Relaxed crystal structures

K2CuSbSe4 (I-4), relaxed in HSE06:
{"group": "I-4", "cell": {"a": 7.558, "c": 8.571}, "sites": [["Cu", "2a", 0, 0, 0], ["K", "2c", 0, 0.5, 0.25], ["K", "2b", 0, 0, 0.5], ["Sb", "2d", 0, 0.5, 0.75], ["Se", "8g", 0.3479, 0.2345, 0.4084]]}

Cs2CuSbSe4 (I-4), relaxed in HSE06:
{"group": "I-4", "cell": {"a": 7.863, "c": 8.919}, "sites": [["Cu", "2a", 0, 0, 0], ["Cs", "2c", 0, 0.5, 0.25], ["Cs", "2b", 0, 0, 0.5], ["Sb", "2d", 0, 0.5, 0.75], ["Se", "8g", 0.371, 0.2392, 0.4001]]}

RbBaCuSnSe4 (I-4), relaxed in HSE06:
{"group": "I-4", "cell": {"a": 7.719, "c": 8.18}, "sites": [["Cu", "2a", 0, 0, 0], ["Ba", "2c", 0, 0.5, 0.25], ["Rb", "2b", 0, 0, 0.5], ["Sn", "2d", 0, 0.5, 0.75], ["Se", "8g", 0.3478, 0.2332, 0.4177]]}

RbBaCuSnSe4 (I-4), relaxed in HSE06:
{"group": "I-4", "cell": {"a": 7.585, "c": 8.544}, "sites": [["Cu", "2a", 0, 0, 0], ["Rb", "2c", 0, 0.5, 0.25], ["Ba", "2b", 0, 0, 0.5], ["Sn", "2d", 0, 0.5, 0.75], ["Se", "8g", 0.3382, 0.2412, 0.3977]]}

Rb2CuAsSe4 (I-4), relaxed in HSE06:
{"group": "I-4", "cell": {"a": 7.568, "c": 8.497}, "sites": [["Cu", "2a", 0, 0, 0], ["Rb", "2c", 0, 0.5, 0.25], ["Rb", "2b", 0, 0, 0.5], ["As", "2d", 0, 0.5, 0.75], ["Se", "8g", 0.3687, 0.2283, 0.3985]]}

Cs2CuAsSe4 (I-4), relaxed in HSE06:
{"group": "I-4", "cell": {"a": 7.704, "c": 8.765}, "sites": [["Cu", "2a", 0, 0, 0], ["Cs", "2c", 0, 0.5, 0.25], ["Cs", "2b", 0, 0, 0.5], ["As", "2d", 0, 0.5, 0.75], ["Se", "8g", 0.3807, 0.2308, 0.3934]]}

Rb2CuSbSe4 (I-4), relaxed in HSE06:
{"group": "I-4", "cell": {"a": 7.708, "c": 8.693}, "sites": [["Cu", "2a", 0, 0, 0], ["Rb", "2c", 0, 0.5, 0.25], ["Rb", "2b", 0, 0, 0.5], ["Sb", "2d", 0, 0.5, 0.75], ["Se", "8g", 0.3586, 0.2367, 0.405]]}

Na2CuSbSe4 (I-4), relaxed in HSE06:
{"group": "I-4", "cell": {"a": 6.707, "c": 10.104}, "sites": [["Cu", "2a", 0, 0, 0], ["Na", "2c", 0, 0.5, 0.25], ["Na", "2b", 0, 0, 0.5], ["Sb", "2d", 0, 0.5, 0.75], ["Se", "8g", 0.3079, 0.2436, 0.3875]]}

Cs2CuSbSe4 (Fddd), relaxed in HSE06:
{"group": "Fddd", "origin": 1, "cell": {"a": 6.252, "b": 14.599, "c": 25.986}, "sites": [["Sb", "8a", 0, 0, 0], ["Cu", "8b", 0, 0, 0.5], ["Cs", "16g", 0, 0, 0.32], ["Se", "32h", 0.2415, 0.0972, 0.0522]]}
